Relaxed structures from a DFT study of these cases:
- tetrakis(dimethylamido)hafnium adsorbed on a full inhibitor layer of ethanethiol (bound by EtSH → C2H5S* + ½ H2; 6.1 per nm²) on bare W(110)
- the reaction Hf(NMe2)4 → C8H23HfN4* + H* (by C-H scission; Hf(NMe2)4 = tetrakis(dimethylamido)hafnium) at a full inhibitor layer of ethanethiol (bound by EtSH → C2H5S* + ½ H2; 6.1 per nm²) on bare W(110)
- the reaction Hf(NMe2)4 → Hf(NMe2)3* + NMe2* (Hf(NMe2)4 = tetrakis(dimethylamido)hafnium) at a full inhibitor layer of ethanethiol (bound by EtSH → C2H5S* + ½ H2; 6.1 per nm²) on bare W(110)
- the reaction [C2H5S]* + Hf(NMe2)4 → NMe2* + [C2H5S]Hf(NMe2)3 (Hf(NMe2)4 = tetrakis(dimethylamido)hafnium) at a full inhibitor layer of ethanethiol (bound by EtSH → C2H5S* + ½ H2; 6.1 per nm²) on bare W(110)
- tetrakis(dimethylamido)hafnium adsorbed on a full inhibitor layer of ethanethiol (bound by EtSH → C2H5S* + ½ H2; 6.1 per nm²), less one molecule per cell, on bare W(110)
- the reaction Hf(NMe2)4 → C8H23HfN4* + H* (by C-H scission; Hf(NMe2)4 = tetrakis(dimethylamido)hafnium) at a full inhibitor layer of ethanethiol (bound by EtSH → C2H5S* + ½ H2; 6.1 per nm²), less one molecule per cell, on bare W(110)
- the reaction [C2H5S]* + Hf(NMe2)4 → NMe2* + [C2H5S]Hf(NMe2)3 (Hf(NMe2)4 = tetrakis(dimethylamido)hafnium) at a full inhibitor layer of ethanethiol (bound by EtSH → C2H5S* + ½ H2; 6.1 per nm²), less one molecule per cell, on bare W(110)
- the reaction Hf(NMe2)4 → Hf(NMe2)3* + NMe2* (Hf(NMe2)4 = tetrakis(dimethylamido)hafnium) at a full inhibitor layer of ethanethiol (bound by EtSH → C2H5S* + ½ H2; 6.1 per nm²), less one molecule per cell, on bare W(110)

They can include metastable forms and reference structures, such as a clean host or a free molecule. Learned potentials proposed many of the starting structures, and made any amorphous part.

A slab (C26H69HfN4S9W84), relaxed in r2SCAN+rVV10 with the first 42 atoms held:
193
Lattice="12.9382 0 0 -5.9863 11.47 0 0 0 32.5" pbc="T T F"
W 3.862 0.273 6
W 11.586 0.819 6
W 6.373 1.365 6
W 1.159 1.912 6
W 8.883 2.458 6
W 3.669 3.004 6
W -1.545 3.55 6
W 6.179 4.096 6
W 0.965 4.643 6
W 8.69 5.189 6
W 3.476 5.735 6
W -1.738 6.281 6
W 5.986 6.827 6
W 0.772 7.374 6
W 8.497 7.92 6
W 3.283 8.466 6
W -1.931 9.012 6
W 5.793 9.558 6
W 0.579 10.104 6
W -4.635 10.651 6
W 3.09 11.197 6
W 0 0 8.235
W 7.724 0.546 8.235
W 2.51 1.092 8.235
W 10.235 1.639 8.235
W 5.021 2.185 8.235
W -0.193 2.731 8.235
W 7.531 3.277 8.235
W 2.317 3.823 8.235
W 10.042 4.37 8.235
W 4.828 4.916 8.235
W -0.386 5.462 8.235
W 7.338 6.008 8.235
W 2.124 6.554 8.235
W -3.09 7.101 8.235
W 4.635 7.647 8.235
W -0.579 8.193 8.235
W 7.145 8.739 8.235
W 1.931 9.285 8.235
W -3.283 9.832 8.235
W 4.441 10.378 8.235
W -0.772 10.924 8.235
W 3.852 0.271 10.465
W 11.592 0.815 10.466
W 6.372 1.369 10.488
W 1.155 1.919 10.468
W 8.888 2.461 10.47
W 3.673 3.007 10.466
W -1.546 3.545 10.467
W 6.174 4.101 10.475
W 0.969 4.637 10.462
W 8.686 5.178 10.481
W 3.47 5.743 10.466
W -1.743 6.28 10.472
W 5.991 6.833 10.474
W 0.768 7.371 10.461
W 8.483 7.915 10.464
W 3.287 8.461 10.466
W -1.929 9.014 10.475
W 5.788 9.565 10.47
W 0.58 10.109 10.471
W -4.635 10.653 10.465
W 3.087 11.196 10.464
W 7.739 0.546 12.625
W 10.228 1.631 12.641
W 5.016 2.175 12.613
W 10.05 4.371 12.623
W -0.382 5.453 12.641
W -0.556 8.191 12.616
W 1.925 9.275 12.639
W -3.282 9.801 12.61
W 0.006 0 12.652
W 2.529 1.085 12.657
W -0.171 2.724 12.685
W 7.533 3.278 12.749
W 2.32 3.822 12.664
W 4.835 4.915 12.655
W 7.351 6.001 12.662
W 2.134 6.544 12.676
W -3.068 7.094 12.678
W 4.63 7.645 12.663
W 7.168 8.717 12.684
W 4.461 10.37 12.676
W -0.768 10.925 12.731
S 9.326 2.95 14.529
S 5.728 3.604 14.542
S -1.382 6.776 14.484
S 0.987 10.606 14.508
S -2.677 11.179 14.535
S 1.234 2.97 14.719
S 3.499 6.776 14.7
S 7.8 7.386 14.655
S 5.89 10.544 14.675
H 0.257 4.996 15.644
H 10.835 1.01 15.669
H 5.182 1.513 15.669
H 3.817 2.639 15.667
H -1.762 3.884 15.739
H 5.738 6.606 15.672
H 2.409 8.711 15.676
H -0.935 8.81 15.74
H -4.577 10.245 15.696
H 7.481 1.149 15.786
H 9.76 4.952 15.823
C 4.888 2.546 15.86
C 10.104 3.923 15.939
H 4.16 8.741 15.921
C 7.645 0.089 15.988
C 11.673 0.387 15.983
H -0.358 0.995 15.961
C 1.036 4.317 15.995
H 1.983 4.86 16.001
H 0.336 7.589 15.96
C -0.743 7.757 15.959
C 3.269 8.113 15.979
C -3.569 10.492 16.036
H 2.733 11.364 15.975
C 6.669 6.998 16.079
H -3.052 9.567 16.298
H 7.445 5.045 16.508
H 6.479 7.966 16.552
H 1.983 0.985 16.796
C 7.332 6.007 17.01
C 2.438 0.054 17.141
C 5.285 3.022 17.239
C -1.421 7.289 17.23
H -2.503 7.426 17.167
H -0.097 11.257 17.213
H -0.193 3.118 17.328
C 9.731 3.331 17.281
H 8.32 6.347 17.33
H 4.603 10.527 17.308
C 0.982 11.089 17.259
C 5.469 11.194 17.326
H 10.068 2.297 17.369
H 6.366 2.968 17.386
H 8.651 3.35 17.439
C 0.722 3.716 17.352
H 4.97 4.055 17.404
H -1.227 6.23 17.415
H 2.196 6.877 17.404
C 3.097 7.494 17.352
H 1.148 10.022 17.424
H 3.461 0.278 17.455
H 3.949 6.859 17.609
H 6.34 10.605 17.623
H 1.533 3.068 17.695
H 6.724 5.855 17.907
H 4.813 2.395 18.001
H -4.098 11.171 18.019
H 7.36 0.164 18.124
H 11.284 0.47 18.106
H 10.197 3.908 18.088
H 0.591 4.505 18.101
H -1.056 7.859 18.09
H 3.017 8.273 18.117
H 8.184 8.691 18.109
H 5.812 8.746 18.83
C -4.494 8.684 19.18
H 3.185 1.937 19.303
H -3.501 9.134 19.272
H 8.523 7.629 19.485
H -0.149 1.486 19.606
H -1.615 11.138 19.658
C 6.159 8.799 19.872
N 7.472 9.4 19.978
H 11.094 1.593 20.093
C 2.861 1.827 20.349
H 6.154 7.768 20.263
H 5.422 9.376 20.438
C -0.811 1.672 20.462
H 1.923 2.374 20.461
N 2.699 0.44 20.719
C -2.032 11.189 20.677
H -0.653 2.717 20.772
H 3.615 2.328 20.975
H -2.162 10.16 21.032
H 4.715 0.191 21.317
Hf -4.988 10.919 21.257
N 12.391 0.739 21.539
H 10.448 0.771 22.372
H 7.56 8.078 22.598
C 11.499 0.932 22.659
N -4.648 9.991 23.03
H 11.569 1.953 23.064
C 8.03 8.624 23.417
H 11.741 0.233 23.46
H -3.982 8.095 23.689
H 2.184 0.3 23.77
C -4.004 10.743 24.089
H 7.362 8.57 24.29
H -3.043 10.294 24.384
H -4.632 10.793 24.991

A slab (C26H69HfN4S9W84), relaxed in r2SCAN+rVV10 with the first 42 atoms held:
193
Lattice="12.9382 0 0 -5.9863 11.47 0 0 0 32.5" pbc="T T F"
W 3.862 0.273 6
W 11.586 0.819 6
W 6.373 1.365 6
W 1.159 1.912 6
W 8.883 2.458 6
W 3.669 3.004 6
W -1.545 3.55 6
W 6.179 4.096 6
W 0.965 4.643 6
W 8.69 5.189 6
W 3.476 5.735 6
W -1.738 6.281 6
W 5.986 6.827 6
W 0.772 7.374 6
W 8.497 7.92 6
W 3.283 8.466 6
W -1.931 9.012 6
W 5.793 9.558 6
W 0.579 10.104 6
W -4.635 10.651 6
W 3.09 11.197 6
W 0 0 8.235
W 7.724 0.546 8.235
W 2.51 1.092 8.235
W 10.235 1.639 8.235
W 5.021 2.185 8.235
W -0.193 2.731 8.235
W 7.531 3.277 8.235
W 2.317 3.823 8.235
W 10.042 4.37 8.235
W 4.828 4.916 8.235
W -0.386 5.462 8.235
W 7.338 6.008 8.235
W 2.124 6.554 8.235
W -3.09 7.101 8.235
W 4.635 7.647 8.235
W -0.579 8.193 8.235
W 7.145 8.739 8.235
W 1.931 9.285 8.235
W -3.283 9.832 8.235
W 4.441 10.378 8.235
W -0.772 10.924 8.235
W 3.853 0.272 10.466
W 11.591 0.815 10.466
W 6.372 1.361 10.486
W 1.151 1.92 10.467
W 8.884 2.459 10.472
W 3.671 3.007 10.464
W -1.547 3.548 10.465
W 6.169 4.093 10.465
W 0.971 4.638 10.465
W 8.689 5.187 10.487
W 3.47 5.744 10.468
W -1.735 6.284 10.469
W 5.989 6.83 10.464
W 0.771 7.37 10.466
W 8.489 7.918 10.467
W 3.288 8.462 10.467
W -1.931 9.011 10.487
W 5.787 9.567 10.468
W 0.583 10.106 10.47
W -4.632 10.655 10.466
W 3.089 11.194 10.466
W 7.741 0.547 12.622
W 10.231 1.631 12.643
W 5.019 2.169 12.619
W 10.055 4.37 12.621
W -0.393 5.454 12.639
W 7.334 5.993 12.613
W -0.566 8.193 12.622
W 7.159 8.737 12.648
W 1.929 9.278 12.64
W -3.283 9.817 12.619
W 0.004 0.004 12.666
W 2.52 1.089 12.651
W -0.173 2.726 12.682
W 7.534 3.276 12.737
W 2.321 3.829 12.657
W 4.842 4.91 12.653
W 2.148 6.55 12.686
W -3.088 7.1 12.74
W 4.64 7.649 12.663
W 4.47 10.372 12.686
W -0.768 10.922 12.742
S 9.297 2.957 14.512
S 5.651 3.562 14.545
S -1.294 6.777 14.512
S 8.013 7.398 14.531
S 0.998 10.607 14.508
S -2.609 11.232 14.532
S 1.235 2.967 14.705
S 3.545 6.814 14.722
S 5.869 10.622 14.722
H 6.092 6.458 15.641
H -4.365 9.919 15.58
H 10.659 1.025 15.691
H 3.758 2.553 15.658
H 0.16 4.91 15.671
H 2.383 8.69 15.733
H 7.468 1.143 15.795
H 9.818 4.981 15.769
H -0.661 8.73 15.827
H 4.14 8.864 15.845
H -0.534 1.179 15.91
H -1.852 3.746 15.904
H 1.913 4.949 15.896
H 7.526 5.448 15.887
C 7.149 6.471 15.916
H 0.546 7.43 15.893
C 7.647 0.084 15.992
C 11.561 0.49 15.987
C 4.771 2.77 16.002
C 10.01 3.924 15.963
C 1.025 4.319 15.97
C -0.518 7.659 15.981
C 3.308 8.17 15.982
C -3.448 10.364 15.97
H 2.736 11.37 15.973
H 5.289 1.826 16.186
H -2.761 9.569 16.27
H 1.567 0.659 16.728
H 4.294 4.645 16.952
C -3.72 11.363 17.071
C 4.797 3.706 17.192
C 7.4 7.161 17.238
H 7.061 8.2 17.209
H -0.085 11.225 17.228
C 9.399 3.445 17.264
H 8.319 3.608 17.275
C 0.872 3.711 17.349
C -1.126 7.161 17.275
H -2.186 7.415 17.334
C 0.996 11.071 17.264
H 3.182 0.396 17.397
H 9.578 2.378 17.416
H -0.015 3.073 17.411
H -1.034 6.076 17.363
C 3.285 7.582 17.379
H 1.176 10.005 17.427
H 4.61 10.659 17.433
C 5.459 11.346 17.368
H 5.821 3.937 17.499
H 2.472 6.859 17.499
H 8.462 7.158 17.498
H 1.738 3.097 17.604
H 4.223 7.068 17.606
H 6.359 10.783 17.628
H -4.147 10.855 17.943
H 4.284 3.248 18.044
H 6.856 6.648 18.037
H 7.372 0.146 18.13
H 11.31 0.654 18.127
H 9.833 3.988 18.11
H 0.779 4.492 18.11
H -0.621 7.615 18.132
H 3.148 8.371 18.126
H -1.818 9.992 18.579
H 1.2 1.225 19.324
H 5.89 8.745 19.329
H 4.423 0.825 19.398
H -2.692 8.816 19.566
C -2.023 9.679 19.615
H -0.263 2.088 19.817
H -1.064 9.339 20.04
C 0.755 1.815 20.133
H 7.979 7.393 20.051
H 1.33 2.751 20.213
H 5.569 10.251 20.204
C 5.955 9.236 20.31
C 4.228 0.445 20.414
N -2.61 10.745 20.393
N 7.309 9.267 20.811
H 5.208 0.236 20.873
H 3.761 1.257 20.981
C 7.866 7.94 20.998
H 5.287 8.685 20.991
N 0.752 1.075 21.378
H -4.075 7.997 21.46
Hf -4.362 10.711 21.456
H 7.244 7.327 21.667
H -0.874 2.112 22.242
C 0.172 1.845 22.456
H 0.717 2.787 22.622
H 3.745 0.041 23.405
H 0.193 1.275 23.387
N -3.992 10.346 23.424
H 7.295 9.105 23.783
C -2.823 10.883 24.087
C -4.774 9.509 24.306
H -2.154 10.088 24.451
H -4.187 8.662 24.693
H 2.889 0.032 24.955
H -5.139 10.071 25.179

A slab (C26H69HfN4S9W84), relaxed in r2SCAN+rVV10 with the first 42 atoms held:
193
Lattice="12.9382 0 0 -5.9863 11.47 0 0 0 32.5" pbc="T T F"
W 3.862 0.273 6
W 11.586 0.819 6
W 6.373 1.365 6
W 1.159 1.912 6
W 8.883 2.458 6
W 3.669 3.004 6
W -1.545 3.55 6
W 6.179 4.096 6
W 0.965 4.643 6
W 8.69 5.189 6
W 3.476 5.735 6
W -1.738 6.281 6
W 5.986 6.827 6
W 0.772 7.374 6
W 8.497 7.92 6
W 3.283 8.466 6
W -1.931 9.012 6
W 5.793 9.558 6
W 0.579 10.104 6
W -4.635 10.651 6
W 3.09 11.197 6
W 0 0 8.235
W 7.724 0.546 8.235
W 2.51 1.092 8.235
W 10.235 1.639 8.235
W 5.021 2.185 8.235
W -0.193 2.731 8.235
W 7.531 3.277 8.235
W 2.317 3.823 8.235
W 10.042 4.37 8.235
W 4.828 4.916 8.235
W -0.386 5.462 8.235
W 7.338 6.008 8.235
W 2.124 6.554 8.235
W -3.09 7.101 8.235
W 4.635 7.647 8.235
W -0.579 8.193 8.235
W 7.145 8.739 8.235
W 1.931 9.285 8.235
W -3.283 9.832 8.235
W 4.441 10.378 8.235
W -0.772 10.924 8.235
W 3.86 0.263 10.474
W 11.578 0.816 10.474
W 6.375 1.361 10.46
W 1.154 1.913 10.462
W 8.907 2.47 10.476
W 3.674 3.001 10.482
W -1.558 3.551 10.476
W 6.194 4.091 10.462
W 0.97 4.639 10.452
W 8.703 5.21 10.488
W 3.476 5.741 10.456
W -1.726 6.29 10.485
W 5.982 6.824 10.47
W 0.769 7.384 10.493
W 8.479 7.926 10.453
W 3.282 8.479 10.454
W -1.937 8.988 10.502
W 5.79 9.57 10.465
W 0.564 10.08 10.475
W -4.635 10.661 10.487
W 3.076 11.205 10.456
W 12.915 0.008 12.628
W 7.69 0.513 12.583
W 5.02 2.184 12.62
W -0.176 2.693 12.644
W 2.332 3.814 12.614
W -0.333 5.43 12.612
W 7.351 6.007 12.624
W 2.146 6.502 12.613
W 4.64 7.686 12.586
W -3.295 9.803 12.629
W -0.767 10.97 12.636
W 10.243 1.66 12.719
W 7.525 3.321 12.657
W 10.076 4.356 12.707
W 4.83 4.91 12.723
W 7.131 8.759 12.699
W 1.944 9.322 12.674
W 4.402 10.381 12.682
W 2.513 1.085 12.753
W -3.109 7.127 12.77
W -0.557 8.17 12.817
H 8.386 1.839 13.648
S 5.921 3.56 14.509
S 3.91 6.374 14.457
S -1.531 6.563 14.502
S 5.962 10.151 14.529
S -2.513 11.135 14.504
S 1.386 2.6 14.568
S 8.126 7.229 14.605
S 9.973 3.031 14.835
S 0.831 8.988 14.82
H 0.484 11.319 15.365
H 5.156 1.441 15.478
H 2.725 4.387 15.593
H 0.996 4.721 15.591
H 2.235 7.254 15.606
H 0.574 6.801 15.708
H 0.174 0.424 15.794
H -0.785 2.569 15.755
C 1.748 3.97 15.836
H 7.077 5.402 15.83
H 5.674 7.327 15.778
H -4.216 10.064 15.833
H 11.348 0.547 15.883
H 8.608 0.722 15.912
C 5.237 2.455 15.865
H -1.203 4.268 15.897
H 8.829 5.334 15.928
H 3.254 10.547 15.911
H 4.23 2.835 16.048
C -1.581 3.256 16.026
C 7.968 5.998 16.031
C 4.634 7.114 16.021
C 1.273 7.593 15.963
C 6.207 11.335 15.975
H -2.817 7.696 16.131
C -3.251 10.497 16.103
C -1.802 7.319 16.219
H 4.123 8.071 16.161
C 0.543 10.597 16.189
H -1.119 8.164 16.267
H -2.591 9.695 16.427
C 2.774 11.306 16.543
H -0.434 10.354 16.606
H 1.952 0.906 16.798
H 7.161 2.236 16.809
H 4.962 5.218 16.987
C 2.637 0.129 17.131
C 6.146 2.548 17.067
N 1.527 10.813 17.117
C 4.458 6.165 17.186
H 9.464 0.099 17.341
H 3.61 0.602 17.293
C 1.666 3.504 17.275
H 7.046 9.863 17.324
C 6.226 10.583 17.288
C 10.855 3.001 17.435
H 6.203 3.572 17.444
H -2.404 5.586 17.356
H -0.663 5.87 17.372
H 3.403 5.945 17.361
C -1.639 6.36 17.372
C 7.889 6.694 17.375
H 7.012 7.339 17.44
H 5.293 10.034 17.444
H 0.791 2.874 17.451
C 1.31 7.833 17.453
H 10.672 1.936 17.591
H 2.551 2.94 17.573
H 9.915 3.526 17.627
H 8.764 7.314 17.579
H 2.174 8.442 17.719
H 0.41 8.308 17.843
H 5.794 1.903 17.878
H 1.588 4.369 17.945
H 1.41 6.868 17.962
H 4.871 6.585 18.107
H -3.707 11.21 18.09
H 6.354 11.28 18.124
H -1.353 3.33 18.181
H 7.815 5.95 18.177
H -1.737 6.898 18.321
H -1.748 9.295 18.807
H 8.883 1.836 18.933
H -1.183 10.97 18.868
H 7.625 3.036 19.212
Hf 1.519 10.733 19.235
H 4.685 8.604 19.438
C -1.282 10.05 19.461
H 3.01 8.051 19.587
C 8.142 2.176 19.661
N 7.223 1.112 20.007
C 3.753 8.728 20.012
N 0.008 9.626 19.966
N 3.298 10.105 20.002
H -0.447 7.574 20.196
H 5.25 10.9 20.173
H -1.991 10.274 20.272
H 5.578 2.373 20.424
H 8.689 2.543 20.544
H 9.933 0.527 20.662
C 4.268 10.956 20.665
C -0.058 8.429 20.769
C 6.178 1.577 20.892
H 3.956 8.389 21.039
H 0.934 8.165 21.138
H 5.509 0.758 21.162
H -0.716 8.565 21.639
H 4.412 10.653 21.713
H 6.595 1.991 21.821

A slab (C26H69HfN4S9W84), relaxed in r2SCAN+rVV10 with the first 42 atoms held:
193
Lattice="12.9382 0 0 -5.9863 11.47 0 0 0 32.5" pbc="T T F"
W 3.862 0.273 6
W 11.586 0.819 6
W 6.373 1.365 6
W 1.159 1.912 6
W 8.883 2.458 6
W 3.669 3.004 6
W -1.545 3.55 6
W 6.179 4.096 6
W 0.965 4.643 6
W 8.69 5.189 6
W 3.476 5.735 6
W -1.738 6.281 6
W 5.986 6.827 6
W 0.772 7.374 6
W 8.497 7.92 6
W 3.283 8.466 6
W -1.931 9.012 6
W 5.793 9.558 6
W 0.579 10.104 6
W -4.635 10.651 6
W 3.09 11.197 6
W 0 0 8.235
W 7.724 0.546 8.235
W 2.51 1.092 8.235
W 10.235 1.639 8.235
W 5.021 2.185 8.235
W -0.193 2.731 8.235
W 7.531 3.277 8.235
W 2.317 3.823 8.235
W 10.042 4.37 8.235
W 4.828 4.916 8.235
W -0.386 5.462 8.235
W 7.338 6.008 8.235
W 2.124 6.554 8.235
W -3.09 7.101 8.235
W 4.635 7.647 8.235
W -0.579 8.193 8.235
W 7.145 8.739 8.235
W 1.931 9.285 8.235
W -3.283 9.832 8.235
W 4.441 10.378 8.235
W -0.772 10.924 8.235
W 3.862 0.267 10.483
W 11.582 0.803 10.467
W 6.374 1.361 10.46
W 1.155 1.914 10.461
W 8.905 2.47 10.465
W 3.673 3.006 10.489
W -1.559 3.548 10.467
W 6.193 4.089 10.464
W 0.967 4.635 10.451
W 8.701 5.212 10.488
W 3.474 5.742 10.459
W -1.729 6.289 10.485
W 5.974 6.813 10.477
W 0.768 7.38 10.481
W 8.481 7.919 10.456
W 3.29 8.476 10.454
W -1.939 8.992 10.509
W 5.789 9.556 10.465
W 0.566 10.084 10.471
W -4.63 10.663 10.485
W 3.074 11.203 10.45
W 12.92 0.006 12.631
W 7.681 0.545 12.594
W 5.031 2.182 12.639
W -0.191 2.686 12.641
W 7.54 3.3 12.631
W 2.32 3.807 12.621
W -0.35 5.426 12.613
W 2.128 6.508 12.604
W 4.626 7.663 12.625
W 7.129 8.762 12.636
W -3.302 9.817 12.646
W -0.772 10.97 12.645
W 2.505 1.093 12.747
W 10.23 1.667 12.689
W 10.055 4.342 12.694
W 7.339 6.022 12.656
W 1.903 9.301 12.65
W 4.385 10.369 12.695
W 4.819 4.904 12.752
W -3.124 7.139 12.801
W -0.557 8.156 12.785
H 9.404 0.26 13.701
S 5.953 3.529 14.48
S 3.841 6.316 14.479
S -1.463 6.58 14.491
S 5.971 10.029 14.484
S -2.452 11.191 14.502
S 1.33 2.602 14.576
S 9.799 2.97 14.745
S 8.181 7.066 14.711
S 0.671 9.209 14.734
H 2.621 4.376 15.648
H 0.892 4.71 15.615
H 2.477 7.995 15.669
H 0.213 0.239 15.769
H -1.009 2.463 15.77
H 7.749 4.956 15.82
H 1.019 7.023 15.755
H -3.964 9.844 15.842
H 11.391 0.414 15.859
H 8.298 1.051 15.922
H 5.525 1.657 15.921
C 1.64 3.952 15.86
H -1.361 4.181 15.859
H 5.739 6.619 15.869
C 6.23 11.177 15.944
C 11.153 3.188 16.001
H 9.432 5.417 15.966
C 1.434 8.011 15.96
H 2.12 10.774 16.007
C 5.393 2.73 16.073
H 4.324 2.946 16.145
C 8.412 5.785 16.059
C 4.693 6.863 16.058
H 4.599 7.95 16.101
C -3.079 10.43 16.098
C -1.637 7.275 16.232
H -1.021 8.169 16.204
H -2.68 7.58 16.263
H -2.28 9.753 16.398
C 8.367 0.186 16.601
H -0.184 10.99 16.722
H 1.839 0.682 16.847
H 9.401 0.097 16.937
C 2.651 0.022 17.143
H 7.252 2.968 17.138
C 6.203 3.253 17.241
H 4.185 5.09 17.191
H -0.281 5.891 17.209
H 6.978 9.615 17.245
C 6.225 10.408 17.247
H 3.538 0.641 17.292
C 1.533 3.448 17.283
H 6.15 4.339 17.313
C 4.117 6.174 17.275
H 0.616 2.876 17.442
C 10.588 2.992 17.396
C -1.262 6.346 17.361
H 3.067 6.43 17.412
C 8.129 6.371 17.428
C 1.286 8.43 17.413
H 5.25 9.949 17.434
H 10.263 1.962 17.549
H 2.377 2.81 17.548
H -1.99 5.549 17.496
H 7.105 6.743 17.504
C 6.177 0.056 17.591
H 9.72 3.634 17.569
H 0.303 8.847 17.639
N 7.49 0.36 17.732
H 8.793 7.206 17.665
H 2.033 9.185 17.676
H 1.527 4.293 17.98
H 1.435 7.577 18.08
H -3.596 11.03 18.101
H 6.445 11.082 18.08
H 5.456 0.567 18.233
H 5.837 2.833 18.182
H -1.601 3.227 18.159
H 8.263 5.608 18.203
H 4.658 6.478 18.177
H -1.218 6.916 18.293
H -1.421 9.691 18.973
H 8.675 2.4 19.49
H 4.241 8.62 19.691
Hf 1.403 11.24 19.746
C -1.257 9.421 20.019
H 5.259 10.868 20.04
H 7.465 3.535 20.091
H -1.241 8.322 20.092
H 2.534 8.403 20.117
N 3.206 10.392 20.213
C 8.063 2.651 20.362
C 3.436 8.971 20.358
H 10.194 0.754 20.475
N -0.03 10.003 20.503
H -2.128 9.763 20.6
C 4.369 11.153 20.62
N 7.22 1.533 20.738
H 8.739 2.947 21.178
H 3.734 8.709 21.386
H 5.69 2.71 21.599
H 4.611 10.994 21.682
C 6.353 1.867 21.847
C 0.231 9.617 21.879
H 0.331 8.526 21.988
H 5.725 1.016 22.113
H 1.165 10.066 22.239
H -0.572 9.943 22.558
H 6.928 2.161 22.738

A slab (C24H64HfN4S8W84), relaxed in r2SCAN+rVV10 with the first 42 atoms held:
185
Lattice="12.9382 0 0 -5.9863 11.47 0 0 0 32.5" pbc="T T F"
W 3.862 0.273 6
W 11.586 0.819 6
W 6.373 1.365 6
W 1.159 1.912 6
W 8.883 2.458 6
W 3.669 3.004 6
W -1.545 3.55 6
W 6.179 4.096 6
W 0.965 4.643 6
W 8.69 5.189 6
W 3.476 5.735 6
W -1.738 6.281 6
W 5.986 6.827 6
W 0.772 7.374 6
W 8.497 7.92 6
W 3.283 8.466 6
W -1.931 9.012 6
W 5.793 9.558 6
W 0.579 10.104 6
W -4.635 10.651 6
W 3.09 11.197 6
W 0 0 8.235
W 7.724 0.546 8.235
W 2.51 1.092 8.235
W 10.235 1.639 8.235
W 5.021 2.185 8.235
W -0.193 2.731 8.235
W 7.531 3.277 8.235
W 2.317 3.823 8.235
W 10.042 4.37 8.235
W 4.828 4.916 8.235
W -0.386 5.462 8.235
W 7.338 6.008 8.235
W 2.124 6.554 8.235
W -3.09 7.101 8.235
W 4.635 7.647 8.235
W -0.579 8.193 8.235
W 7.145 8.739 8.235
W 1.931 9.285 8.235
W -3.283 9.832 8.235
W 4.441 10.378 8.235
W -0.772 10.924 8.235
W 1.146 1.935 10.449
W 6.182 4.079 10.435
W 3.851 0.268 10.474
W 11.591 0.819 10.463
W 6.362 1.354 10.498
W 8.882 2.453 10.466
W 3.679 3.003 10.485
W -1.558 3.55 10.464
W 0.976 4.635 10.473
W 8.695 5.2 10.494
W 3.472 5.724 10.467
W -1.728 6.278 10.459
W 5.989 6.835 10.493
W 0.768 7.379 10.451
W 8.491 7.923 10.49
W 3.292 8.453 10.456
W -1.927 9.013 10.503
W 5.781 9.564 10.46
W 0.592 10.099 10.451
W -4.64 10.649 10.483
W 3.083 11.201 10.461
W 0.013 0.01 12.627
W 7.74 0.551 12.647
W 2.493 1.095 12.623
W 5.046 2.228 12.633
W 10.051 4.353 12.621
W -0.406 5.447 12.63
W 7.285 5.925 12.633
W 2.106 6.566 12.632
W 4.621 7.633 12.643
W -0.58 8.188 12.63
W 1.939 9.27 12.639
W -3.272 9.809 12.642
W 4.435 10.359 12.642
W 10.246 1.633 12.653
W -0.172 2.724 12.684
W 7.514 3.239 12.682
W 2.306 3.821 12.727
W 4.81 4.888 12.669
W 7.126 8.745 12.745
W -3.075 7.084 12.787
W -0.723 10.887 12.765
S 3.69 6.097 14.429
S 8.085 7.301 14.413
S -2.452 11.361 14.389
S 9.167 2.884 14.483
S -1.288 6.738 14.545
S 1.051 10.537 14.515
S 5.938 10.242 14.56
S 1.209 2.841 14.728
H 5.375 1.845 15.486
H 11.636 0.908 15.609
H 9.578 4.99 15.621
H 8.82 0.117 15.72
H 0.119 4.786 15.686
H 0.543 7.745 15.738
H -0.894 8.777 15.803
C 12.17 0.017 15.949
H 3.786 2.488 15.923
H 10.904 3.838 15.852
C 9.821 3.96 15.886
H 6.086 5.432 15.881
C -0.531 7.756 15.939
H 0.297 0.256 15.988
C 1.799 11.39 16.011
C 3.947 0.352 16.143
H 7.266 0.872 16.129
C 0.849 4.077 16.077
H 4.709 7.585 16.055
H -4.61 9.678 16.14
C 4.537 1.741 16.189
C 4.286 6.582 16.156
C 8.07 7.545 16.244
H 1.781 4.614 16.274
H -3.1 8.785 16.278
H 7.014 7.588 16.512
H -1.346 11.051 16.487
C 5.284 5.545 16.617
C -4.138 8.815 16.613
H 3.011 0.281 16.7
H 4.807 4.569 16.721
H 8.517 6.65 16.682
H 3.389 6.628 16.779
H 2.172 9.53 17.042
H -0.533 2.738 17.07
H 4.92 1.949 17.194
C 9.206 3.536 17.2
H 8.119 3.649 17.173
C 1.696 10.496 17.228
H 4.597 10.652 17.153
C 0.359 3.325 17.301
C -0.886 7.18 17.294
C 5.649 10.931 17.251
H 9.43 2.489 17.424
H -0.495 6.168 17.406
H -1.967 7.142 17.444
H 0.655 10.314 17.509
H 5.723 5.821 17.582
H 6.204 10.044 17.566
H 1.123 2.634 17.666
H -4.155 8.952 17.697
H 11.717 0.208 18.047
H 9.592 4.147 18.022
H 0.109 4.01 18.118
H -0.458 7.798 18.09
H 2.197 10.963 18.082
H -4.499 11.456 18.245
H 3.783 3.531 18.497
H -2.28 10.187 18.459
H 7.105 1.918 18.611
H 2.359 4.544 18.693
H 6.042 3.293 18.946
C 3.275 4.206 19.197
C 1.58 0.156 19.329
H 3.922 5.086 19.334
C 6.664 2.527 19.416
C -2.325 10.446 19.527
H 1.059 1.088 19.562
N 2.958 0.222 19.762
H -4.946 10.803 19.824
H 7.497 3.044 19.918
H -1.294 10.507 19.89
H -2.812 9.604 20.044
H 7.195 0.04 20.283
N 5.899 1.721 20.339
N 2.987 3.533 20.447
Hf 3.892 1.737 20.755
H 1.22 4.602 20.886
C 6.745 0.745 20.999
C 2.194 4.354 21.334
H 7.572 1.227 21.542
H 2.694 5.306 21.566
H 6.173 0.16 21.726
H 2.009 3.83 22.273
H -3.558 11.031 22.614
N 3.662 1.243 22.705
H 4.933 2.87 23.121
C 2.964 0.159 23.353
C 4.4 2.066 23.643
H -2.332 10.964 23.895
H 2.233 0.528 24.087
H 5.151 1.484 24.199
H 3.737 2.54 24.382
